Relaxed structures from a DFT study of an N dangling bond (backed by three Ga) near the interface of SiO2 on the polar faces of GaN

They can include metastable forms and reference structures, such as a clean host or a free molecule. Learned potentials proposed many of the starting structures, and made any amorphous part.

A reaction's end (Ga79H7N75O73Si33, charge +1), relaxed in r2SCAN:
267
Lattice="11.4786 0 0 -0.4415 11.4701 0 0.483 -0.349 25.1699" pbc="T T T"
N 8.476 7.195 0.512
N 2.349 8.835 0.471
N 4.614 11.117 0.62
N 9.401 4.18 0.711
N 3.247 5.726 0.731
N 0.143 6.464 0.73
N 5.43 8.005 0.703
N 6.269 4.878 0.752
N 1.909 0.463 0.864
N 10.333 1.19 0.933
N 7.215 1.925 0.909
N 1.028 3.462 0.862
N 7.734 10.356 0.876
N 4.129 2.721 0.975
N 10.735 9.549 1.025
Ga 10.271 7.723 1.217
Ga 4.102 9.348 1.24
Ga 8.032 5.429 1.274
Ga 1.906 7.059 1.275
Ga 7.216 8.543 1.333
Ga 1.058 10.083 1.292
Ga 6.772 0.117 1.406
Ga 3.739 0.883 1.364
Ga 2.782 3.992 1.446
Ga 11.139 4.729 1.378
Ga 5.019 6.199 1.383
Ga 0.587 1.7 1.514
Ga 8.992 2.433 1.451
Ga 5.898 3.187 1.532
Ga 9.476 10.885 1.5
N 4.111 9.32 3.239
N 3.692 0.894 3.346
N 11.16 4.723 3.335
N 8.072 5.497 3.266
N 5.002 6.256 3.326
N 1.916 7.044 3.262
N 10.269 7.771 3.26
N 7.203 8.537 3.29
N 1.044 10.075 3.3
N 6.761 0.125 3.363
N 0.596 1.681 3.437
N 8.963 2.444 3.404
N 5.881 3.193 3.447
N 2.78 3.978 3.381
N 9.425 10.856 3.448
Ga 0.144 6.518 3.909
Ga 8.514 7.262 3.941
Ga 5.428 8.049 3.934
Ga 2.37 8.811 3.936
Ga 10.759 9.544 3.942
Ga 1.927 0.383 3.976
Ga 10.299 1.181 4.039
Ga 7.202 1.903 4.023
Ga 4.098 2.681 4.012
Ga 1.016 3.475 4.009
Ga 9.386 4.245 3.975
Ga 6.329 4.997 3.99
Ga 3.234 5.768 3.957
Ga 7.641 10.318 3.983
Ga 4.555 11.083 3.975
N 1.901 0.383 5.933
N 1.005 3.465 5.942
N 9.379 4.247 5.927
N 6.312 5.005 5.938
N 3.236 5.765 5.906
N 0.134 6.524 5.886
N 8.515 7.279 5.909
N 5.433 8.051 5.907
N 2.356 8.83 5.903
N 10.755 9.559 5.907
N 7.642 10.325 5.939
N 4.552 11.093 5.938
N 10.293 1.167 5.986
N 7.181 1.918 5.958
N 4.084 2.696 5.963
Ga 11.153 4.731 6.54
Ga 1.915 7.04 6.509
Ga 10.277 7.794 6.543
Ga 6.762 0.131 6.582
Ga 3.66 0.896 6.567
Ga 0.602 1.674 6.58
Ga 8.944 2.454 6.551
Ga 5.866 3.219 6.565
Ga 2.76 3.996 6.565
Ga 8.06 5.51 6.601
Ga 4.993 6.275 6.58
Ga 7.194 8.549 6.58
Ga 4.122 9.315 6.582
Ga 1.021 10.084 6.586
Ga 9.421 10.82 6.556
N 1.93 7.05 8.444
N 6.767 0.138 8.537
N 3.644 0.903 8.518
N 0.609 1.671 8.536
N 8.923 2.455 8.478
N 5.846 3.229 8.512
N 2.719 4.013 8.51
N 11.144 4.718 8.487
N 4.99 6.273 8.546
N 10.266 7.799 8.499
N 7.2 8.557 8.544
N 9.437 10.811 8.505
N 8.035 5.51 8.565
N 4.128 9.316 8.555
N 1.018 10.094 8.564
Ga 10.269 1.173 9.029
Ga 0.16 6.523 9.006
Ga 7.165 1.948 9.144
Ga 4.055 2.726 9.07
Ga 9.374 4.22 9.141
Ga 4.547 11.132 9.139
Ga 1.91 0.4 9.246
Ga 0.978 3.459 9.2
Ga 6.265 4.984 9.248
Ga 3.219 5.773 9.179
Ga 8.512 7.285 9.208
Ga 5.461 8.03 9.217
Ga 2.34 8.802 9.153
Ga 10.748 9.546 9.222
Ga 7.676 10.341 9.18
N 10.228 1.189 10.903
N 0.221 6.53 10.873
N 3.98 2.765 10.953
N 7.119 1.961 11.091
N 9.354 4.209 11.079
N 3.217 5.774 11.113
N 2.373 8.808 11.106
N 7.738 10.369 11.126
N 4.531 11.157 11.117
N 0.895 3.436 11.229
N 8.506 7.273 11.18
N 5.481 8.055 11.233
N 1.925 0.414 11.297
N 6.21 4.958 11.258
N 10.786 9.491 11.256
Ga 4.131 9.35 11.504
Ga 11.098 4.85 11.62
Ga 6.798 0.163 11.713
Ga 0.424 1.571 11.732
Ga 8.916 2.418 11.679
Ga 5.715 3.122 11.739
Ga 10.342 7.604 11.687
Ga 9.531 10.911 11.692
Ga 3.746 1.052 11.761
Ga 2.716 4.001 11.789
Ga 8.011 5.454 11.773
Ga 1.889 7.013 11.776
Ga 7.268 8.619 11.896
Ga 1.085 10.044 11.931
Ga 4.918 6.275 11.966
O 10.623 6.067 13.056
O 10.962 0.34 13.193
O 4.859 2.037 13.205
H 2.738 3.953 13.32
H 1.653 6.946 13.291
O 6.634 -0.176 13.447
O 8.915 1.973 13.435
O 8.172 5.316 13.561
O 7.39 8.921 13.689
O 1.426 9.775 13.677
O 4.79 6.38 13.785
Si 9.597 5.581 14.243
Si 9.811 0.921 14.262
Si 7.064 10.343 14.409
O 8.499 11.098 14.733
Si 4.941 2.429 14.81
O 6.027 3.655 14.837
O 10.148 4.229 14.902
O 3.125 8.075 14.868
Si 2.37 9.507 14.941
O 3.547 10.64 14.921
Si 3.901 6.675 15.105
O 3.493 2.915 15.338
O 2.788 5.48 15.276
O 9.626 6.809 15.291
O 10.556 1.672 15.48
O 5.425 1.202 15.731
O 0.968 3.484 15.655
O 6.089 10.236 15.713
Si 10.878 3.205 15.915
Si 2.466 4.026 15.922
O 7.331 5.876 16.005
Si 4.724 11.081 15.96
Si 6.745 4.345 16.126
O 1.555 9.594 16.317
Si 8.496 6.958 16.428
O 4.731 6.795 16.527
O 7.886 3.329 16.642
O 8.186 8.542 16.616
O 10.506 9.886 16.807
O 5.586 4.456 17.262
O 10.325 3.394 17.441
Si 9.025 9.672 17.441
O 2.567 4.157 17.505
Si 0.48 9.588 17.499
O 4.192 10.804 17.459
O 8.103 10.989 17.622
Si 5.225 5.939 17.84
O 9.069 6.487 17.865
Si 8.787 3.226 17.995
O 0.499 8.137 18.244
O 0.873 10.762 18.562
O 6.553 6.441 18.664
O 8.547 1.836 18.753
Si 7.991 0.335 18.925
Si 2.707 4.874 18.929
O 4.025 5.826 18.91
Si 4.859 -0.189 18.992
O 8.294 4.36 19.047
Si 8.079 5.967 19.042
O 9.386 9.226 18.963
O 6.401 0.281 19.084
O 3.955 1.131 19.276
O 1.425 5.808 19.256
Si 0.934 7.318 19.578
O 2.894 3.645 19.942
O 4.051 10.019 19.971
Si 1.181 -0.144 20.084
O 2.182 8.106 20.236
O 1.589 1.418 20.258
Si 3.089 2.082 20.276
Si 9.385 10.105 20.331
O 8.147 11.131 20.276
O 8.533 6.57 20.457
O 11.143 7.194 20.602
O 10.702 11.022 20.553
Si 2.881 9.396 20.922
O 1.772 10.565 21.066
Si 9.68 7.372 21.267
O 9.244 8.929 21.418
O 3.927 2.16 21.661
H 0.174 8.993 22.223
O 5.375 0.033 22.334
O 3.282 8.912 22.43
H 11.238 9.481 22.58
Si 4.829 1.472 22.79
O 9.646 6.763 22.799
O 5.717 8.955 23.441
O 4.964 4.485 23.498
O 11.075 4.578 23.537
O 1.28 7.543 23.542
O 6.049 2.237 23.552
O 9.803 2.205 23.644
O 8.39 4.4 23.639
O 2.364 4.937 23.595
O 1.144 1.131 23.729
O 6.978 6.548 23.664
O 7.814 -0.261 23.814
O 4.271 6.903 23.819
Si 2.39 8.654 23.785
Ga 5.62 10.702 23.79
Ga 0.817 5.831 23.94
Si 8.535 7.038 23.938
O 8.305 8.623 23.866
O 1.753 10.155 23.922
O 9.937 10.626 23.894
O 3.725 1.023 23.959
Ga 6.633 3.995 23.963
Ga 10.883 0.872 24.123
Si 9.814 3.751 24.055
Si 3.801 5.357 24.103
Si 5.743 7.546 24.101
Si 2.349 0.246 24.266
Si 8.459 10.149 24.277
H 1.529 3.064 25.008
H 7.676 1.539 25.052
H 4.688 2.39 25.129

A reaction's end (Ga79H7N75O73Si33, charge +1), relaxed in r2SCAN:
267
Lattice="11.4786 0 0 -0.4415 11.4701 0 0.483 -0.349 25.1699" pbc="T T T"
N 2.295 8.89 0.426
N 8.442 7.177 0.487
N 4.572 11.138 0.607
N 9.387 4.216 0.744
N 3.211 5.763 0.713
N 0.12 6.519 0.721
N 5.404 8.023 0.678
N 1.873 0.506 0.824
N 0.999 3.5 0.847
N 6.253 4.893 0.754
N 10.697 9.59 0.799
N 7.703 10.325 0.817
N 10.284 1.214 0.88
N 7.19 1.937 0.899
N 4.1 2.746 0.968
Ga 10.244 7.762 1.25
Ga 4.061 9.369 1.23
Ga 1.878 7.104 1.28
Ga 7.193 8.521 1.321
Ga 1.018 10.129 1.307
Ga 6.744 0.12 1.388
Ga 3.695 0.908 1.367
Ga 2.752 4.021 1.444
Ga 11.14 4.78 1.395
Ga 8.011 5.444 1.351
Ga 4.981 6.221 1.383
Ga 0.54 1.732 1.492
Ga 8.964 2.449 1.462
Ga 5.867 3.189 1.538
Ga 9.444 10.906 1.48
N 10.237 7.791 3.233
N 4.084 9.33 3.216
N 6.745 0.128 3.336
N 3.666 0.904 3.332
N 11.14 4.744 3.334
N 8.048 5.505 3.293
N 4.979 6.265 3.312
N 1.891 7.067 3.25
N 7.183 8.539 3.265
N 1.01 10.09 3.265
N 0.567 1.694 3.408
N 8.942 2.452 3.397
N 5.859 3.202 3.441
N 2.756 3.994 3.369
N 9.403 10.86 3.396
Ga 0.112 6.545 3.917
Ga 5.406 8.06 3.929
Ga 2.337 8.837 3.934
Ga 10.732 9.557 3.943
Ga 1.896 0.393 3.969
Ga 10.279 1.179 4.032
Ga 7.18 1.908 4.021
Ga 4.071 2.693 4.013
Ga 0.992 3.486 4.007
Ga 9.374 4.249 3.99
Ga 6.298 5.004 4.006
Ga 3.204 5.786 3.958
Ga 8.501 7.278 3.956
Ga 7.627 10.321 3.971
Ga 4.534 11.092 3.965
N 1.886 0.388 5.915
N 7.167 1.918 5.948
N 0.99 3.467 5.931
N 9.366 4.249 5.926
N 6.295 5.006 5.939
N 3.222 5.77 5.896
N 0.12 6.531 5.879
N 8.499 7.283 5.906
N 5.419 8.055 5.893
N 2.342 8.838 5.889
N 10.74 9.564 5.891
N 7.629 10.325 5.92
N 4.539 11.096 5.92
N 10.279 1.166 5.969
N 4.07 2.699 5.954
Ga 8.932 2.453 6.549
Ga 11.144 4.738 6.542
Ga 1.901 7.047 6.51
Ga 10.265 7.799 6.545
Ga 6.749 0.13 6.576
Ga 3.643 0.897 6.562
Ga 0.587 1.677 6.575
Ga 5.85 3.218 6.569
Ga 2.743 4 6.565
Ga 8.047 5.513 6.605
Ga 4.975 6.278 6.584
Ga 7.18 8.552 6.579
Ga 4.106 9.316 6.577
Ga 1.007 10.087 6.579
Ga 9.407 10.822 6.552
N 1.926 7.045 8.433
N 6.761 0.134 8.527
N 3.639 0.898 8.508
N 0.602 1.666 8.525
N 8.917 2.449 8.47
N 5.841 3.224 8.509
N 2.714 4.009 8.5
N 11.138 4.713 8.48
N 4.984 6.272 8.541
N 10.259 7.796 8.492
N 7.193 8.554 8.538
N 4.124 9.313 8.544
N 9.43 10.807 8.496
N 8.029 5.506 8.562
N 1.012 10.09 8.551
Ga 10.265 1.169 9.024
Ga 0.157 6.52 9.006
Ga 7.161 1.942 9.141
Ga 4.045 2.725 9.071
Ga 9.369 4.215 9.137
Ga 2.332 8.794 9.147
Ga 4.542 11.128 9.133
Ga 1.904 0.393 9.235
Ga 0.973 3.456 9.194
Ga 6.259 4.981 9.248
Ga 3.209 5.771 9.185
Ga 8.509 7.281 9.206
Ga 5.456 8.026 9.215
Ga 10.744 9.54 9.214
Ga 7.67 10.337 9.176
N 10.231 1.177 10.899
N 0.225 6.517 10.868
N 3.984 2.755 10.952
N 7.124 1.949 11.087
N 9.355 4.197 11.072
N 3.223 5.761 11.105
N 2.373 8.794 11.092
N 7.738 10.36 11.121
N 4.534 11.145 11.112
N 0.9 3.423 11.213
N 8.509 7.262 11.18
N 5.483 8.047 11.231
N 10.79 9.48 11.249
N 1.927 0.401 11.287
N 6.212 4.951 11.257
Ga 4.126 9.337 11.491
Ga 11.106 4.836 11.604
Ga 6.798 0.153 11.711
Ga 3.747 1.042 11.747
Ga 0.432 1.566 11.71
Ga 8.92 2.408 11.675
Ga 5.718 3.112 11.727
Ga 10.349 7.588 11.674
Ga 9.536 10.899 11.684
Ga 2.717 3.994 11.797
Ga 8.015 5.441 11.771
Ga 1.892 6.996 11.792
Ga 7.271 8.61 11.892
Ga 1.094 10.029 11.918
Ga 4.91 6.264 11.962
O 10.635 6.029 13.055
O 10.963 0.312 13.188
O 4.885 2.011 13.197
H 2.733 3.932 13.321
H 1.68 6.934 13.3
O 6.65 -0.184 13.45
O 8.934 1.969 13.436
O 8.183 5.287 13.559
O 7.417 8.918 13.687
O 1.477 9.761 13.66
O 4.793 6.388 13.786
Si 9.608 5.559 14.236
Si 9.826 0.909 14.256
Si 7.083 10.337 14.406
Si 4.965 2.396 14.799
O 6.06 3.615 14.848
O 8.507 11.1 14.757
O 3.139 8.062 14.949
Si 2.393 9.497 14.942
O 3.574 10.624 14.938
O 10.139 4.229 14.959
Si 3.925 6.66 15.121
O 3.512 2.88 15.313
O 2.822 5.462 15.312
O 9.63 6.812 15.265
O 10.586 1.657 15.47
O 5.448 1.183 15.741
O 0.985 3.482 15.667
O 6.118 10.218 15.719
Si 10.899 3.185 15.924
Si 2.499 3.994 15.909
O 7.378 5.806 16.024
Si 4.754 11.062 15.967
Si 6.784 4.278 16.141
O 1.543 9.633 16.3
Si 8.524 6.913 16.422
O 4.788 6.756 16.533
O 7.907 3.248 16.679
O 8.186 8.487 16.66
O 10.494 9.86 16.849
O 5.632 4.404 17.283
O 10.357 3.329 17.464
O 2.644 4.066 17.495
Si 0.497 9.621 17.495
Si 9.02 9.618 17.478
O 4.236 10.789 17.478
O 8.094 10.927 17.689
Si 5.271 5.893 17.837
O 9.127 6.431 17.849
Si 8.825 3.159 18.02
O 0.566 8.195 18.286
O 0.869 10.827 18.534
O 6.603 6.394 18.672
O 8.593 1.779 18.814
Si 2.744 4.835 18.89
O 4.072 5.77 18.911
Si 4.867 -0.182 19.004
Si 7.997 0.291 18.983
Si 8.13 5.915 19.018
O 9.393 9.163 19.008
O 6.409 0.279 19.148
O 8.344 4.311 19.067
O 1.462 5.795 19.138
O 3.961 1.142 19.26
Si 1.038 7.297 19.546
O 2.84 3.637 19.949
O 4.034 10.049 20.005
Si 1.187 -0.162 20.081
O 2.319 7.999 20.236
Si 3.119 2.09 20.281
Si 9.422 10.086 20.339
O 8.133 11.044 20.336
O 1.652 1.364 20.356
O 8.611 6.549 20.424
O 10.69 11.055 20.531
O 11.263 7.143 20.599
Si 2.889 9.35 20.926
O 1.663 10.394 21.037
Si 9.798 7.284 21.219
O 9.423 8.881 21.452
O 4.02 2.238 21.618
O 5.335 0.078 22.37
O 3.275 8.94 22.463
Si 4.846 1.542 22.795
O 9.688 6.734 22.758
H 8.812 8.755 22.768
O 5.807 8.991 23.414
O 6.102 2.306 23.535
O 4.903 4.501 23.501
O 2.329 5.089 23.537
O 1.109 7.716 23.5
O 9.689 2.345 23.639
O 11.11 4.633 23.573
O 6.926 6.58 23.599
O 1.069 1.226 23.721
O 8.461 8.615 23.712
O 7.759 -0.238 23.815
O 8.461 4.752 23.768
O 4.268 6.95 23.798
Si 2.298 8.753 23.766
O 1.682 10.265 23.836
Ga 5.561 10.72 23.806
O 9.856 10.717 23.774
O 3.666 1.155 23.921
Ga 0.796 5.968 23.94
Si 8.538 6.615 23.909
Ga 6.567 4.063 24.014
Ga 10.791 0.963 24.081
Si 9.85 3.856 24.127
Si 3.767 5.424 24.09
Si 5.726 7.589 24.085
Si 2.298 0.348 24.234
Si 8.421 10.189 24.26
H 7.646 1.564 25.043
H 1.489 3.112 24.993
H 11.135 9.347 24.951
H 4.633 2.414 25.124

A reaction's end (Ga79H7N75O73Si33, charge +1), relaxed in r2SCAN under constraints:
267
Lattice="11.4786 0 0 -0.4415 11.4701 0 0.483 -0.349 25.1699" pbc="T T T"
N 2.321 8.834 0.442
N 8.454 7.213 0.503
N 4.585 11.115 0.612
N 9.383 4.194 0.694
N 6.249 4.881 0.744
N 3.23 5.728 0.719
N 0.124 6.485 0.698
N 5.408 8.007 0.695
N 1.885 0.455 0.842
N 1.01 3.467 0.844
N 10.31 1.197 0.905
N 7.195 1.931 0.898
N 7.714 10.359 0.85
N 4.107 2.72 0.96
N 10.716 9.55 1.076
Ga 4.082 9.348 1.233
Ga 8.01 5.438 1.263
Ga 1.889 7.057 1.268
Ga 10.242 7.714 1.253
Ga 7.194 8.551 1.328
Ga 1.048 10.085 1.298
Ga 6.749 0.121 1.386
Ga 3.714 0.884 1.352
Ga 8.972 2.444 1.433
Ga 2.764 3.993 1.435
Ga 11.125 4.74 1.359
Ga 5.002 6.2 1.378
Ga 0.566 1.701 1.492
Ga 5.876 3.188 1.524
Ga 9.441 10.904 1.487
N 1.897 7.043 3.25
N 4.091 9.317 3.228
N 6.743 0.124 3.346
N 3.672 0.893 3.332
N 11.146 4.724 3.316
N 8.054 5.497 3.254
N 4.984 6.255 3.318
N 10.247 7.76 3.267
N 7.186 8.537 3.281
N 1.028 10.071 3.295
N 0.579 1.678 3.416
N 8.948 2.444 3.387
N 5.863 3.192 3.438
N 2.763 3.977 3.368
N 9.407 10.854 3.433
Ga 0.126 6.514 3.912
Ga 8.493 7.258 3.944
Ga 5.411 8.048 3.929
Ga 2.353 8.808 3.934
Ga 10.739 9.539 3.938
Ga 1.909 0.384 3.968
Ga 10.283 1.182 4.027
Ga 7.186 1.902 4.01
Ga 4.081 2.68 4.004
Ga 0.998 3.474 3.995
Ga 9.371 4.245 3.962
Ga 6.312 4.995 3.983
Ga 3.217 5.766 3.95
Ga 7.62 10.317 3.975
Ga 4.537 11.082 3.964
N 1.888 0.379 5.922
N 7.169 1.914 5.946
N 0.992 3.46 5.928
N 9.367 4.244 5.914
N 6.3 5.001 5.929
N 3.223 5.761 5.897
N 0.123 6.519 5.883
N 8.499 7.275 5.906
N 5.42 8.049 5.899
N 2.344 8.826 5.897
N 10.741 9.556 5.898
N 7.629 10.322 5.929
N 4.539 11.089 5.926
N 10.28 1.162 5.972
N 4.071 2.692 5.954
Ga 8.932 2.451 6.541
Ga 11.142 4.726 6.533
Ga 1.903 7.035 6.507
Ga 10.264 7.79 6.538
Ga 9.409 10.816 6.549
Ga 6.749 0.129 6.573
Ga 3.647 0.891 6.56
Ga 0.589 1.671 6.571
Ga 5.853 3.215 6.558
Ga 2.746 3.991 6.557
Ga 8.048 5.505 6.596
Ga 4.98 6.27 6.575
Ga 7.181 8.545 6.576
Ga 4.109 9.311 6.576
Ga 1.007 10.079 6.579
N 1.922 7.044 8.438
N 6.758 0.134 8.529
N 3.636 0.897 8.51
N 0.6 1.665 8.525
N 8.915 2.45 8.467
N 5.838 3.224 8.504
N 2.711 4.007 8.501
N 11.136 4.712 8.478
N 4.982 6.269 8.539
N 10.257 7.795 8.493
N 7.191 8.553 8.539
N 4.12 9.312 8.549
N 9.428 10.806 8.497
N 8.027 5.505 8.558
N 1.01 10.089 8.556
Ga 10.261 1.168 9.022
Ga 0.152 6.518 9
Ga 7.158 1.943 9.136
Ga 4.046 2.722 9.064
Ga 9.366 4.216 9.134
Ga 2.331 8.796 9.147
Ga 4.539 11.128 9.133
Ga 1.901 0.394 9.238
Ga 0.969 3.454 9.192
Ga 6.258 4.979 9.242
Ga 3.21 5.768 9.175
Ga 8.505 7.28 9.204
Ga 5.453 8.025 9.213
Ga 10.74 9.541 9.215
Ga 7.668 10.337 9.174
N 10.224 1.182 10.897
N 3.977 2.759 10.947
N 0.217 6.523 10.867
N 7.117 1.955 11.083
N 9.35 4.204 11.07
N 3.215 5.766 11.107
N 2.367 8.801 11.098
N 7.733 10.364 11.12
N 4.528 11.151 11.114
N 0.891 3.428 11.218
N 8.502 7.268 11.177
N 5.478 8.05 11.23
N 1.921 0.407 11.29
N 6.208 4.953 11.251
N 10.783 9.486 11.253
Ga 4.125 9.342 11.497
Ga 11.096 4.842 11.611
Ga 6.794 0.158 11.708
Ga 0.421 1.565 11.724
Ga 8.913 2.413 11.672
Ga 5.714 3.117 11.731
Ga 10.339 7.596 11.68
Ga 9.528 10.906 11.687
Ga 3.742 1.047 11.752
Ga 2.711 3.994 11.785
Ga 8.008 5.447 11.77
Ga 1.886 7.005 11.774
Ga 7.265 8.615 11.894
Ga 1.084 10.037 11.926
Ga 4.914 6.267 11.96
O 10.628 6.05 13.053
O 10.964 0.339 13.187
O 4.872 2.043 13.201
H 2.727 3.939 13.315
H 1.658 6.94 13.288
O 6.642 -0.169 13.446
O 8.927 1.986 13.433
O 8.177 5.307 13.557
O 7.399 8.929 13.686
O 1.446 9.774 13.671
O 4.801 6.368 13.78
Si 9.599 5.581 14.242
Si 9.819 0.929 14.259
Si 7.073 10.351 14.407
O 8.504 11.11 14.737
Si 4.955 2.432 14.806
O 6.052 3.646 14.852
O 10.14 4.244 14.942
O 3.152 8.077 14.866
Si 2.383 9.501 14.94
O 3.551 10.642 14.936
Si 3.921 6.673 15.104
O 3.504 2.92 15.324
O 2.802 5.486 15.289
O 9.624 6.83 15.268
O 10.571 1.68 15.474
O 5.433 1.205 15.729
O 0.976 3.498 15.669
O 6.102 10.242 15.714
Si 10.887 3.209 15.93
Si 2.482 4.028 15.921
O 7.36 5.858 16.014
Si 4.735 11.085 15.963
Si 6.769 4.328 16.144
O 1.554 9.566 16.312
Si 8.514 6.956 16.426
O 4.763 6.794 16.521
O 8.193 8.536 16.64
O 7.898 3.309 16.683
O 10.513 9.878 16.847
O 5.609 4.453 17.276
O 10.342 3.372 17.463
O 2.61 4.137 17.505
Si 0.501 9.591 17.51
Si 9.031 9.659 17.476
O 4.214 10.819 17.468
O 8.121 10.985 17.662
Si 5.255 5.943 17.837
O 9.107 6.478 17.854
Si 8.809 3.216 18.031
O 0.52 8.161 18.295
O 0.916 10.785 18.545
O 6.587 6.444 18.662
O 8.569 1.831 18.807
Si 2.739 4.877 18.917
O 4.053 5.832 18.906
Si 4.875 -0.165 18.996
Si 8.011 0.327 18.969
Si 8.116 5.978 19.039
O 9.38 9.204 19.001
O 6.42 0.28 19.114
O 8.334 4.37 19.075
O 1.451 5.807 19.223
O 3.99 1.169 19.271
Si 0.982 7.309 19.596
O 2.907 3.664 19.951
O 4.029 10.056 19.975
Si 1.197 -0.135 20.069
O 2.251 8.066 20.25
O 1.636 1.411 20.273
Si 3.118 2.104 20.277
O 8.149 11.095 20.32
O 8.571 6.629 20.439
Si 9.426 10.113 20.351
O 10.701 11.091 20.502
O 11.213 7.153 20.648
Si 2.883 9.396 20.921
O 1.702 10.492 21.073
Si 9.74 7.37 21.271
O 9.45 8.956 21.471
O 3.939 2.189 21.669
O 5.366 0.04 22.311
O 3.313 8.965 22.438
Si 4.823 1.468 22.789
O 9.635 6.758 22.801
O 1.323 7.527 23.394
O 5.708 8.959 23.434
O 4.955 4.5 23.482
O 11.061 4.59 23.517
O 6.025 2.236 23.576
O 9.783 2.231 23.617
O 8.368 4.416 23.626
O 2.352 4.946 23.584
H 11.094 8.487 23.57
O 1.126 1.135 23.712
O 6.961 6.557 23.656
O 7.757 -0.238 23.829
O 4.248 6.915 23.808
O 8.271 8.642 23.824
Si 2.398 8.664 23.759
Ga 5.576 10.702 23.779
O 9.873 10.678 23.825
O 3.705 0.992 23.939
Ga 0.805 5.839 23.918
Si 8.513 7.059 23.928
O 1.684 10.136 23.891
Si 9.794 3.771 24.038
Ga 6.616 3.997 23.959
Ga 10.859 0.896 24.089
Si 3.79 5.364 24.092
Si 5.724 7.551 24.094
Si 2.319 0.231 24.245
Si 8.419 10.173 24.245
H 11.009 8.866 24.251
H 7.649 1.543 25.042
H 1.515 3.068 24.99
H 4.677 2.39 25.114
